Relaxed point defects in Ba4ZrO6 (R-3c)

Each is one defect in a periodic cell, named by the atoms that it adds and removes. Nearby atoms may have rearranged, and its site needn't be the most stable one. Unless it was free, the lattice is the bulk crystal's, which may come from another functional.

One O vacancy (Ba24O35Zr6, charge +2), relaxed in r2SCAN:
65
Lattice="5.2062 9.0174 0 10.4124 0 0 0 0 -12.9262" pbc="T T T"
O 9.351 4.652 -12.05
O 12.144 5.778 -11.954
O 9.736 7.604 -11.976
Ba 5.151 2.995 -11.876
Ba 7.077 6.301 -11.868
Ba 12.265 8.768 -11.853
Ba 11.852 3.015 -11.849
O 9.342 1.434 -11.719
O 1.693 0.208 -11.649
O 4.526 7.468 -11.609
Zr 10.41 6.012 -10.755
O 6.221 1.556 -9.883
Ba 8.43 3.339 -9.93
O 5.941 4.557 -9.884
O 3.506 2.822 -9.821
Ba 10.323 0.108 -9.733
Ba 3.359 5.767 -9.701
Ba 8.927 9.015 -9.714
O 10.974 4.278 -9.507
O 8.658 6.22 -9.524
O 11.457 7.323 -9.48
Zr 5.259 2.956 -8.645
O 1.584 0.034 -7.759
O 14.577 7.757 -7.75
Ba 6.717 5.918 -7.605
Ba 6.968 0.12 -7.503
Ba 2.04 2.797 -7.483
O 7.095 3.123 -7.457
Ba 10.378 5.912 -7.532
O 4.283 4.412 -7.361
O 4.526 1.424 -7.346
Zr 5.285 8.819 -6.349
O 11.066 7.609 -5.568
O 11.478 4.625 -5.528
O 8.677 5.786 -5.524
O 8.702 0.277 -5.381
Ba 5.344 3.011 -5.397
Ba 13.712 6.177 -5.352
O 0.9 1.443 -5.328
Ba 8.605 8.798 -5.344
Ba 8.983 3.032 -5.238
O 5.943 7.378 -5.193
Zr 10.41 6.024 -4.292
O 4.18 1.621 -3.456
O 6.981 2.79 -3.364
O 4.545 4.602 -3.434
Ba 6.643 0.001 -3.201
Ba 10.353 0.057 -3.191
Ba 1.901 3.269 -3.221
Ba 7.099 5.779 -3.171
O 12.164 6.223 -3.082
O 9.4 7.431 -3.057
O 9.732 4.434 -3.043
Zr 5.206 3.01 -2.168
O 11.095 1.586 -1.252
O 6.211 7.647 -1.259
O 13.879 8.802 -1.235
Ba 3.324 0.26 -1.079
Ba 8.521 2.795 -1.067
Ba 3.771 6.009 -1.073
Ba 10.457 6.034 -1.062
O 3.469 3.205 -0.955
O 5.865 1.401 -0.927
O 6.213 4.405 -0.909
Zr 10.396 0.019 -0.002

One O vacancy (Ba24O35Zr6, charge +1, atomic moments summing to 0.3 μB), relaxed in r2SCAN:
65
Lattice="5.2062 9.0174 0 10.4124 0 0 0 0 -12.9262" pbc="T T T"
Zr 10.404 0.012 -12.913
O 9.365 4.639 -12.043
O 12.142 5.811 -12.002
O 9.729 7.62 -12.006
Ba 5.17 3.006 -11.864
Ba 7.083 6.281 -11.863
Ba 12.279 8.775 -11.853
Ba 11.854 3.014 -11.846
O 1.715 0.209 -11.668
O 9.363 1.414 -11.689
O 4.52 7.444 -11.653
Zr 10.417 6.021 -10.772
O 6.218 1.588 -9.876
O 5.91 4.583 -9.873
O 3.482 2.812 -9.845
Ba 8.465 3.31 -9.846
Ba 3.751 0.002 -9.711
Ba 10.389 0.03 -9.7
Ba 3.33 5.758 -9.7
O 11.062 4.381 -9.553
O 8.672 6.221 -9.53
O 11.452 7.374 -9.507
Zr 5.226 2.983 -8.63
O 14.59 7.685 -7.717
O 6.862 8.942 -7.718
Ba 6.694 5.951 -7.587
Ba 7.023 0.176 -7.528
Ba 1.966 2.766 -7.508
Ba 10.4 5.942 -7.543
O 4.518 1.419 -7.355
O 6.985 3.191 -7.418
O 4.205 4.411 -7.37
Zr 5.266 8.867 -6.368
O 11.085 7.599 -5.567
O 11.469 4.617 -5.533
O 8.682 5.793 -5.542
Ba 5.277 3.021 -5.393
Ba 13.711 6.204 -5.369
Ba 8.586 8.79 -5.365
O 8.697 0.232 -5.297
O 0.965 1.41 -5.262
Ba 8.976 3.01 -5.3
O 5.924 7.392 -5.2
Zr 10.409 6.016 -4.304
O 4.177 1.618 -3.433
O 6.958 2.797 -3.382
O 4.535 4.609 -3.416
Ba 6.648 0 -3.217
Ba 10.38 0.029 -3.19
Ba 1.89 3.26 -3.223
Ba 7.097 5.769 -3.195
O 9.726 4.424 -3.055
O 12.151 6.221 -3.077
O 9.387 7.422 -3.07
Zr 5.207 3.01 -2.162
O 11.093 1.594 -1.246
O 6.229 7.638 -1.248
O 13.883 8.815 -1.234
Ba 3.327 0.256 -1.077
Ba 8.526 2.777 -1.07
Ba 3.763 6.016 -1.074
Ba 10.432 6.031 -1.075
O 5.878 1.41 -0.921
O 3.474 3.208 -0.939
O 6.231 4.404 -0.912

One Ba vacancy (Ba23O36Zr6, charge -2), relaxed in r2SCAN:
65
Lattice="5.2062 9.0174 0 10.4124 0 0 0 0 -12.9262" pbc="T T T"
Zr 0.002 0.003 -12.743
O 9.401 4.606 -11.996
O 12.139 5.837 -11.998
O 9.707 7.595 -11.999
Ba 5.212 3.005 -11.856
Ba 11.859 2.987 -11.796
Ba 7.081 6.272 -11.802
Ba 12.304 8.787 -11.8
O 1.777 0.259 -11.739
O 9.303 1.406 -11.737
O 4.546 7.351 -11.74
Zr 10.415 6.014 -10.748
O 6.256 1.623 -9.883
O 3.482 2.791 -9.883
O 5.88 4.61 -9.884
Ba 3.525 0.005 -9.702
Ba 8.653 3.05 -9.698
Ba 13.857 5.972 -9.689
O 11.089 4.414 -9.508
O 8.693 6.232 -9.506
O 11.466 7.401 -9.51
Zr 5.207 3.007 -8.645
O 9.754 1.667 -7.655
O 14.512 7.611 -7.653
O 6.985 8.758 -7.651
Ba 7.111 0.242 -7.596
Ba 1.864 2.759 -7.593
Ba 6.652 6.023 -7.588
Ba 10.42 6.013 -7.535
O 4.5 1.425 -7.394
O 6.936 3.181 -7.398
O 4.195 4.41 -7.393
Zr 0.003 0.002 -6.648
O 11.455 4.625 -5.547
O 8.689 5.806 -5.549
O 11.095 7.611 -5.547
Ba 5.212 3.009 -5.407
Ba 8.986 2.97 -5.394
Ba 13.772 6.293 -5.391
Ba 8.485 8.778 -5.381
O 8.679 0.222 -5.226
O 1.061 1.399 -5.226
O 5.885 7.408 -5.224
Zr 10.414 6.014 -4.308
O 4.166 1.623 -3.407
O 6.929 2.797 -3.406
O 4.531 4.601 -3.409
Ba 0.004 0.002 -3.233
Ba 1.877 3.241 -3.234
Ba 7.073 5.786 -3.233
Ba 11.879 9.015 -3.228
O 9.736 4.416 -3.058
O 12.137 6.223 -3.059
O 9.372 7.396 -3.056
Zr 5.209 3.008 -2.156
O 11.092 1.614 -1.237
O 6.267 7.627 -1.241
O 13.883 8.799 -1.242
Ba 3.289 0.241 -1.077
Ba 8.556 2.72 -1.07
Ba 10.413 6.012 -1.06
Ba 3.78 6.06 -1.083
O 5.889 1.411 -0.916
O 3.486 3.217 -0.916
O 6.252 4.399 -0.916

One Zr vacancy (Ba24O36Zr5, charge -4), relaxed in r2SCAN:
65
Lattice="5.2062 9.0174 0 10.4124 0 0 0 0 -12.9262" pbc="T T T"
O 9.352 4.656 -12.093
O 12.107 5.772 -12.097
O 9.768 7.603 -12.094
Ba 11.771 2.918 -11.981
Ba 7.061 6.391 -11.981
Ba 12.409 8.731 -11.981
Ba 5.21 3.011 -11.746
O 2.099 0.459 -11.436
O 8.959 1.587 -11.432
O 4.553 6.957 -11.433
Zr 10.411 6.01 -10.87
Ba 5.205 9.012 -10.071
O 6.113 1.568 -9.724
O 3.506 2.936 -9.726
O 5.998 4.508 -9.721
Ba 8.516 3.299 -9.633
O 11.049 4.396 -9.591
Ba 13.706 5.721 -9.632
O 8.695 6.267 -9.59
O 11.495 7.371 -9.592
Ba 9.015 9.013 -9.637
Zr 5.206 3.004 -8.51
O 9.741 1.591 -7.719
O 14.576 7.637 -7.717
O 6.92 8.804 -7.717
Ba 7.148 0.233 -7.588
Ba 1.834 2.715 -7.589
Ba 10.412 6.014 -7.631
Ba 6.636 6.067 -7.588
O 4.444 1.434 -7.237
O 6.949 3.13 -7.237
O 4.225 4.448 -7.236
Zr 0 0.001 -6.464
O 11.393 4.568 -5.694
O 8.67 5.89 -5.693
O 11.177 7.582 -5.693
Ba 5.207 3.002 -5.298
Ba 8.981 2.95 -5.342
Ba 13.785 6.301 -5.34
Ba 8.473 8.786 -5.34
O 8.7 0.214 -5.211
O 1.043 1.381 -5.211
O 5.878 7.427 -5.21
Zr 10.413 6.013 -4.42
Ba 6.604 0.004 -3.293
O 4.125 1.645 -3.337
O 6.925 2.75 -3.338
Ba 1.913 3.297 -3.298
O 4.569 4.621 -3.338
Ba 7.103 5.719 -3.297
O 9.619 4.51 -3.21
O 12.112 6.079 -3.205
O 9.507 7.45 -3.206
Ba 0.002 0.005 -2.856
Zr 5.208 3.007 -2.06
O 11.066 2.062 -1.498
O 6.66 7.43 -1.498
O 13.52 8.558 -1.495
Ba 10.409 6.005 -1.183
Ba 3.844 6.099 -0.95
Ba 3.214 0.283 -0.95
Ba 8.56 2.631 -0.949
O 5.854 1.415 -0.835
O 3.512 3.242 -0.832
O 6.264 4.362 -0.836

One Zr vacancy (Ba24O36Zr5, charge -3, atomic moments summing to 0.9 μB), loosely relaxed in r2SCAN:
65
Lattice="5.2062 9.0174 0 10.4124 0 0 0 0 -12.9262" pbc="T T T"
O 9.357 4.644 -12.096
O 12.114 5.78 -12.098
O 9.763 7.603 -12.092
Ba 11.788 2.935 -11.97
Ba 7.064 6.36 -11.95
Ba 12.381 8.739 -11.966
Ba 5.21 3.005 -11.748
O 2.083 0.438 -11.448
O 8.986 1.602 -11.447
O 4.542 6.983 -11.432
Zr 10.415 6.01 -10.863
Ba 5.205 9.016 -10.056
O 6.127 1.567 -9.734
O 3.506 2.93 -9.736
O 5.999 4.514 -9.733
Ba 3.812 0.001 -9.633
Ba 8.514 3.301 -9.613
O 11.045 4.395 -9.594
Ba 13.703 5.717 -9.617
O 8.696 6.264 -9.596
O 11.492 7.37 -9.597
Zr 5.208 3.004 -8.518
O 9.741 1.586 -7.722
O 14.577 7.638 -7.718
O 6.914 8.804 -7.729
Ba 7.143 0.233 -7.581
Ba 1.837 2.724 -7.582
Ba 10.411 6.012 -7.625
Ba 6.636 6.061 -7.576
O 4.445 1.434 -7.247
O 6.95 3.13 -7.247
O 4.231 4.446 -7.246
Zr 0 0 -6.465
O 11.387 4.571 -5.685
O 8.67 5.889 -5.683
O 11.175 7.582 -5.682
Ba 8.983 2.955 -5.353
Ba 5.208 3.006 -5.307
Ba 13.782 6.293 -5.347
Ba 8.475 8.785 -5.348
O 8.705 0.213 -5.201
O 1.042 1.379 -5.212
O 5.878 7.43 -5.208
Zr 10.412 6.013 -4.41
Ba 6.603 -0.001 -3.296
O 4.129 1.648 -3.334
O 6.922 2.754 -3.334
Ba 1.916 3.3 -3.315
O 4.574 4.622 -3.335
Ba 7.106 5.718 -3.316
O 9.619 4.504 -3.197
O 12.114 6.086 -3.193
O 9.494 7.451 -3.196
Ba 5.207 9.016 -2.875
Zr 5.204 3.007 -2.065
O 11.075 2.036 -1.498
O 6.634 7.417 -1.482
O 13.536 8.575 -1.482
Ba 10.408 6.013 -1.183
Ba 3.241 0.278 -0.965
Ba 8.551 2.656 -0.979
Ba 3.833 6.081 -0.958
O 5.857 1.414 -0.837
O 3.504 3.236 -0.832
O 6.26 4.374 -0.833

One interstitial O atom (Ba24O37Zr6, charge -2), loosely relaxed in r2SCAN:
67
Lattice="5.2062 9.0174 0 10.4124 0 0 0 0 -12.9262" pbc="T T T"
O 9.38 4.618 -12.104
O 9.716 7.579 -12.058
O 12.17 5.829 -11.969
O 9.635 1.525 -11.907
Ba 11.875 3.048 -11.879
Ba 5.115 3.14 -11.909
Ba 7.131 6.258 -11.92
O 1.865 0.258 -11.837
O 4.67 7.416 -11.814
Ba 12.35 8.795 -11.798
Zr 10.353 5.986 -10.77
O 5.914 1.703 -10.009
O 3.361 2.971 -9.869
O 5.81 4.696 -9.9
Ba 8.551 2.96 -9.762
Ba 3.781 0.026 -9.749
O 8.303 0.322 -9.743
Ba 13.739 5.973 -9.703
Ba 5.413 9.006 -9.746
O 10.985 4.379 -9.554
O 8.609 6.267 -9.59
O 11.278 7.348 -9.48
Zr 5.139 3.075 -8.694
Ba 7.124 0.257 -7.644
O 9.911 1.671 -7.603
Ba 10.335 5.943 -7.56
Ba 6.678 6.005 -7.59
O 14.769 7.574 -7.64
O 7.047 8.801 -7.633
Ba 1.908 2.807 -7.541
O 6.95 3.201 -7.502
O 4.465 1.503 -7.407
O 4.175 4.473 -7.358
Zr 0.086 0.009 -6.489
O 11.493 4.622 -5.567
O 11.125 7.564 -5.585
Ba 5.303 3.027 -5.463
O 8.721 5.773 -5.513
Ba 9.04 2.998 -5.393
Ba 13.813 6.278 -5.426
Ba 8.587 8.793 -5.402
O 8.74 0.21 -5.245
O 1.145 1.401 -5.168
O 5.996 7.425 -5.191
Zr 10.483 6.016 -4.319
O 4.273 1.631 -3.469
O 4.618 4.64 -3.479
O 7.01 2.805 -3.449
Ba 6.714 0.016 -3.264
Ba 1.955 3.244 -3.28
Ba 7.152 5.804 -3.262
Ba 5.252 9.002 -3.276
O 9.818 4.418 -3.051
O 12.223 6.251 -3.095
O 9.47 7.42 -3.072
Zr 5.278 3.037 -2.214
O 11.24 1.589 -1.402
O 6.355 7.625 -1.349
O 13.955 8.841 -1.299
Ba 3.407 0.256 -1.137
Ba 8.599 2.775 -1.12
Ba 10.521 6.049 -1.076
Ba 3.834 6.072 -1.149
O 3.516 3.286 -1.031
O 6.298 4.435 -0.973
O 5.927 1.493 -0.939
Zr 0.102 0.04 -0.068

One interstitial O atom (Ba24O37Zr6, charge -1, atomic moments summing to 0.9 μB), relaxed in r2SCAN:
67
Lattice="5.2062 9.0174 0 10.4124 0 0 0 0 -12.9262" pbc="T T T"
O 9.379 4.637 -12.086
O 9.746 7.601 -12.055
O 12.179 5.827 -12.018
O 9.636 1.532 -11.91
Ba 11.904 3.033 -11.899
Ba 5.193 3.063 -11.899
Ba 7.125 6.281 -11.896
Ba 12.333 8.749 -11.918
O 1.825 0.208 -11.758
O 4.6 7.462 -11.744
Zr 10.403 6.007 -10.79
O 6.048 1.602 -9.958
O 3.46 2.859 -9.887
O 5.876 4.63 -9.903
O 8.066 0.64 -9.787
Ba 3.785 0.003 -9.73
Ba 10.455 0.102 -9.744
Ba 8.542 3.193 -9.745
Ba 13.749 5.902 -9.731
O 11.072 4.384 -9.578
O 8.663 6.221 -9.572
O 11.359 7.338 -9.5
Zr 5.168 3.072 -8.646
O 14.685 7.634 -7.714
O 6.997 8.819 -7.719
O 9.885 1.685 -7.606
Ba 6.685 6.044 -7.596
Ba 10.395 5.951 -7.566
Ba 7.087 0.274 -7.536
Ba 1.916 2.775 -7.543
O 6.945 3.211 -7.461
O 4.492 1.488 -7.372
O 4.193 4.463 -7.407
Zr 0.063 0.018 -6.499
O 11.512 4.618 -5.567
O 11.137 7.573 -5.588
O 8.73 5.782 -5.545
Ba 9.033 3.003 -5.39
Ba 5.278 3.054 -5.425
Ba 13.795 6.289 -5.423
Ba 8.582 8.782 -5.416
O 8.74 0.2 -5.239
O 1.143 1.379 -5.195
O 5.972 7.41 -5.248
Zr 10.479 6.015 -4.331
O 4.262 1.626 -3.459
O 6.999 2.815 -3.447
O 4.595 4.636 -3.442
Ba 6.72 0.012 -3.267
Ba 1.95 3.238 -3.275
Ba 7.155 5.781 -3.261
Ba 5.268 8.984 -3.278
O 9.806 4.417 -3.07
O 12.212 6.245 -3.093
O 9.45 7.418 -3.089
Zr 5.278 3.023 -2.198
O 11.259 1.562 -1.386
O 6.337 7.6 -1.313
O 13.961 8.83 -1.304
Ba 3.388 0.255 -1.13
Ba 8.612 2.779 -1.127
Ba 3.831 6.042 -1.128
Ba 10.485 6.029 -1.094
O 5.943 1.446 -0.951
O 3.537 3.247 -0.984
O 6.303 4.411 -0.955
Zr 0.095 0.031 -0.063

One interstitial Ba atom (Ba25O36Zr6, charge +2), loosely relaxed in r2SCAN:
67
Lattice="5.2062 9.0174 0 10.4124 0 0 0 0 -12.9262" pbc="T T T"
O 9.635 7.459 -12.053
O 12.046 5.651 -11.963
Ba 4.021 4.38 -11.866
O 9.231 4.469 -11.936
Ba 7.06 6.311 -11.856
Ba 12.214 8.42 -11.933
O 9.194 1.285 -11.757
Ba 6.915 2.726 -11.846
Ba 11.494 2.81 -11.781
O 4.371 7.276 -11.78
O 1.554 0.098 -11.664
Zr 10.274 5.916 -10.734
O 5.87 4.47 -9.978
O 3.401 2.807 -9.905
Ba 3.675 0.014 -9.769
O 6.212 1.53 -9.758
Ba 15.413 8.917 -9.717
O 11.319 7.379 -9.565
O 8.593 6.164 -9.508
O 11.02 4.422 -9.402
Ba 8.598 3.333 -9.218
Ba 13.445 5.84 -9.245
Zr 5.111 2.963 -8.714
O 6.794 8.76 -7.778
O 9.675 1.566 -7.692
O 14.415 7.624 -7.646
Ba 6.975 0.284 -7.475
Ba 1.834 2.717 -7.512
Ba 6.541 5.987 -7.513
Ba 10.264 6.132 -7.492
O 4.397 1.388 -7.421
O 4.136 4.396 -7.392
O 6.85 3.196 -7.34
Zr 15.559 8.999 -6.469
O 11.389 4.657 -5.625
O 8.591 5.796 -5.536
O 11.008 7.637 -5.515
Ba 5.12 2.961 -5.398
Ba 8.909 2.991 -5.411
Ba 13.67 6.239 -5.386
Ba 8.463 8.758 -5.391
O 1.024 1.378 -5.274
O 5.841 7.382 -5.252
O 8.666 0.216 -5.159
Zr 10.342 5.999 -4.318
O 4.128 1.549 -3.371
O 6.858 2.827 -3.4
O 4.462 4.57 -3.449
Ba 1.883 3.216 -3.319
Ba 7.029 5.706 -3.273
Ba 5.312 9 -3.294
Ba 11.748 9.001 -3.265
O 9.72 4.323 -3.142
O 12.056 6.204 -3.098
O 9.3 7.306 -3.019
Zr 5.133 2.952 -2.072
Ba 3.712 6.156 -1.568
Ba 8.659 2.587 -1.542
O 13.853 8.799 -1.396
O 6.165 7.565 -1.275
O 11.059 1.517 -1.224
Ba 10.338 5.84 -1.076
Ba 3.298 0.236 -1.034
O 3.337 3.191 -1.033
O 5.853 1.401 -0.874
O 6.049 4.367 -0.806
Zr 15.518 8.898 -0.058

One interstitial Zr atom (Ba24O36Zr7, charge +4), relaxed in r2SCAN:
67
Lattice="5.2062 9.0174 0 10.4124 0 0 0 0 -12.9262" pbc="T T T"
Zr 15.455 8.911 -12.85
O 12.003 5.573 -12.478
O 9.758 4.24 -12.214
O 9.622 7.457 -11.977
Ba 4.826 3.129 -11.889
Ba 7.075 6.232 -11.942
O 4.441 7.284 -11.793
O 1.664 0 -11.681
Ba 12.258 8.898 -11.568
O 9.309 1.195 -11.445
Ba 11.67 2.5 -11.055
Zr 10.407 5.884 -10.909
O 6.183 1.625 -9.948
O 5.81 4.556 -9.883
O 3.447 2.66 -9.72
Ba 8.48 3.169 -9.676
O 8.714 5.952 -9.714
O 11.461 7.282 -9.687
Ba 8.973 8.873 -9.662
Ba 3.289 5.65 -9.614
Ba 5.204 8.634 -9.638
O 11.203 4.458 -9.495
Zr 5.223 2.934 -8.632
O 9.865 1.521 -7.857
O 6.988 8.651 -7.691
Ba 7.128 0.197 -7.592
Ba 10.328 5.998 -7.59
O 14.587 7.531 -7.618
Ba 1.947 2.727 -7.472
O 7.041 3.148 -7.458
Ba 6.653 5.92 -7.535
O 4.624 1.359 -7.325
O 4.241 4.346 -7.333
Zr 5.272 8.989 -6.473
Ba 9.072 3.028 -5.599
O 11.39 4.637 -5.575
O 11.062 7.59 -5.626
Ba 5.424 3.019 -5.458
O 8.71 5.682 -5.386
Ba 13.841 6.268 -5.433
Ba 8.551 8.756 -5.404
O 8.697 0.338 -5.331
O 1.071 1.412 -5.282
O 5.863 7.523 -5.079
Zr 10.52 6.109 -4.299
Ba 6.751 0.171 -3.66
Ba 2.17 3.287 -3.73
O 4.26 1.631 -3.454
O 4.564 4.545 -3.464
O 7.035 2.871 -3.256
O 12.295 6.528 -3.263
Ba 10.317 0.283 -3.212
Ba 7.101 5.917 -3.208
O 9.371 7.392 -3.124
O 10.455 4.566 -2.432
Zr 5.296 3.014 -2.25
O 6.136 7.817 -1.356
Ba 3.81 6.068 -1.298
Ba 10.914 7.39 -1.183
O 13.766 8.923 -1.185
Ba 3.04 0.497 -1.103
O 2.886 3.413 -1.018
O 10.925 1.906 -0.897
O 6.054 4.412 -0.878
O 5.624 1.445 -0.828
Ba 8.242 2.608 -0.802
Zr 11.296 3.979 -0.758

O in place of one Ba atom (Ba23O37Zr6, charge -2), loosely relaxed in r2SCAN:
66
Lattice="5.2062 9.0174 0 10.4124 0 0 0 0 -12.9262" pbc="T T T"
Zr 0.096 0.064 -12.667
O 9.412 4.599 -11.966
O 12.122 5.881 -11.999
O 9.682 7.595 -11.976
O 1.919 0.534 -11.813
Ba 5.139 2.978 -11.843
Ba 11.88 3.097 -11.8
Ba 7.111 6.142 -11.822
O 4.302 7.224 -11.781
Ba 12.284 8.794 -11.808
O 9.27 1.397 -11.73
O 5.284 7.824 -10.819
Zr 10.422 6.038 -10.719
O 6.232 1.61 -9.875
O 5.888 4.568 -9.893
O 3.467 2.819 -9.831
Ba 3.434 0.008 -9.719
Ba 8.675 3.019 -9.676
Ba 13.852 5.973 -9.581
O 11.088 4.429 -9.479
O 8.689 6.235 -9.493
O 11.474 7.402 -9.483
Zr 5.207 2.99 -8.635
Ba 7.096 0.251 -7.575
O 9.755 1.658 -7.609
Ba 1.859 2.754 -7.574
Ba 6.642 6.035 -7.611
O 14.47 7.616 -7.562
O 6.966 8.76 -7.609
Ba 10.396 6.015 -7.515
O 4.486 1.425 -7.367
O 6.94 3.172 -7.389
O 4.21 4.427 -7.374
Zr 15.614 9.016 -6.594
O 11.462 4.625 -5.532
O 8.683 5.79 -5.527
O 11.092 7.611 -5.528
Ba 5.214 3.019 -5.409
Ba 8.984 2.963 -5.375
Ba 13.773 6.282 -5.36
Ba 8.491 8.776 -5.369
O 1.058 1.391 -5.171
O 5.89 7.391 -5.185
O 8.686 0.228 -5.142
Zr 10.415 6.012 -4.298
O 4.162 1.636 -3.405
O 6.922 2.819 -3.398
O 4.536 4.623 -3.398
Ba 6.685 0.001 -3.219
Ba 12.272 3.231 -3.231
Ba 7.088 5.76 -3.245
Ba 5.24 8.979 -3.177
O 9.737 4.414 -3.045
O 12.128 6.226 -3.036
O 9.346 7.376 -3.048
Zr 5.205 3.012 -2.149
O 11.066 1.597 -1.191
Ba 3.764 6.06 -1.16
O 13.876 8.808 -1.238
Ba 3.323 0.234 -1.083
Ba 8.554 2.691 -1.056
O 6.241 7.635 -1.07
Ba 10.39 6.012 -1.036
O 5.864 1.409 -0.911
O 3.468 3.258 -0.943
O 6.25 4.379 -0.895

O in place of one Ba atom (Ba23O37Zr6, charge -4), loosely relaxed in r2SCAN:
66
Lattice="5.2062 9.0174 0 10.4124 0 0 0 0 -12.9262" pbc="T T T"
Zr 5.185 8.955 -12.812
O 9.731 7.586 -12.12
O 1.789 0.053 -11.962
O 12.135 5.873 -12.006
O 9.192 1.321 -11.918
Ba 5.398 3.002 -11.856
O 9.417 4.598 -11.936
Ba 7.091 6.25 -11.786
O 4.532 7.306 -11.778
Ba 12.273 8.745 -11.823
Ba 11.891 2.96 -11.748
Zr 10.391 6.096 -10.721
O 3.67 2.934 -9.99
O 5.914 4.694 -9.854
O 6.42 1.692 -9.848
Ba 3.076 0.173 -9.679
O 0.991 1.71 -9.691
Ba 9.029 2.757 -9.722
Ba 3.415 5.917 -9.692
O 8.669 6.4 -9.551
O 11.513 7.476 -9.542
O 11.13 4.65 -9.413
Zr 5.291 3.022 -8.679
Ba 7.087 0.252 -7.608
Ba 1.829 2.779 -7.641
Ba 6.633 5.976 -7.563
O 14.483 7.571 -7.621
O 4.482 1.427 -7.468
Ba 10.311 6.162 -7.542
O 6.969 8.615 -7.475
O 9.558 1.566 -7.437
O 4.221 4.418 -7.395
O 6.919 3.204 -7.287
Zr 15.578 8.966 -6.586
O 11.38 4.644 -5.583
O 8.647 5.794 -5.515
O 11.037 7.609 -5.489
Ba 5.113 2.951 -5.441
Ba 8.914 2.952 -5.366
Ba 13.735 6.24 -5.394
Ba 8.454 8.748 -5.333
O 1.046 1.357 -5.177
O 8.632 0.087 -5.139
O 5.818 7.306 -5.144
Zr 10.377 5.96 -4.298
O 6.893 2.726 -3.454
O 4.119 1.57 -3.401
O 4.475 4.534 -3.411
Ba 1.842 3.182 -3.239
Ba 7.02 5.741 -3.247
Ba 11.864 8.947 -3.23
Ba 5.188 8.973 -3.241
O 9.719 4.348 -3.063
O 12.109 6.141 -3.06
O 9.333 7.324 -3.013
Zr 5.187 2.952 -2.172
O 11.063 1.58 -1.3
O 6.19 7.529 -1.332
O 13.833 8.692 -1.324
Ba 3.31 0.167 -1.108
Ba 8.55 2.68 -1.119
Ba 3.762 5.999 -1.082
O 5.906 1.369 -0.954
O 6.285 4.353 -0.984
Ba 10.418 5.898 -1.034
O 3.542 3.156 -0.89

O in place of one Ba atom (Ba23O37Zr6, charge -1, atomic moments summing to 0.9 μB), loosely relaxed in r2SCAN:
66
Lattice="5.2062 9.0174 0 10.4124 0 0 0 0 -12.9262" pbc="T T T"
Zr 10.437 0.154 -12.826
O 9.443 4.612 -11.989
O 12.192 5.898 -11.97
O 9.698 7.598 -11.995
O 1.83 0.389 -11.775
O 9.265 1.428 -11.761
Ba 5.149 3.007 -11.838
Ba 11.875 3.07 -11.77
Ba 7.14 6.183 -11.81
Ba 12.266 8.816 -11.791
O 4.439 7.264 -11.647
Zr 10.429 6.049 -10.717
O 5.279 7.948 -10.744
O 6.231 1.613 -9.876
O 5.868 4.587 -9.88
O 3.46 2.816 -9.837
Ba 3.495 0.002 -9.667
Ba 8.667 3.044 -9.679
O 11.141 4.457 -9.484
Ba 13.776 5.858 -9.532
O 8.7 6.204 -9.513
O 11.431 7.43 -9.479
Zr 5.217 2.983 -8.63
Ba 7.103 0.238 -7.572
O 9.737 1.651 -7.631
Ba 1.858 2.728 -7.559
Ba 6.624 6.039 -7.627
O 14.489 7.589 -7.606
O 6.976 8.767 -7.621
Ba 10.376 6.017 -7.503
O 4.5 1.406 -7.379
O 6.94 3.183 -7.391
O 4.184 4.399 -7.359
Zr 5.2 9.008 -6.636
O 11.446 4.625 -5.526
O 8.682 5.794 -5.508
O 11.08 7.606 -5.515
Ba 5.213 2.996 -5.403
Ba 8.987 2.965 -5.378
Ba 13.761 6.283 -5.363
Ba 8.486 8.76 -5.37
O 8.672 0.216 -5.176
O 1.053 1.395 -5.192
O 5.89 7.385 -5.201
Zr 10.411 6.01 -4.286
O 4.162 1.613 -3.392
O 6.919 2.813 -3.388
O 4.521 4.605 -3.394
Ba 7.09 5.745 -3.255
Ba 5.22 8.982 -3.263
Ba 6.666 -0.001 -3.235
Ba 1.878 3.246 -3.248
O 9.743 4.41 -3.027
O 12.153 6.23 -3.041
O 9.351 7.384 -3.016
Zr 5.191 3 -2.146
O 11.074 1.602 -1.214
O 13.905 8.807 -1.204
Ba 3.319 0.225 -1.09
Ba 8.516 2.764 -1.086
Ba 3.794 6.046 -1.137
O 6.187 7.614 -1.1
Ba 10.458 6.012 -1.039
O 5.86 1.403 -0.902
O 3.458 3.245 -0.926
O 6.25 4.386 -0.899
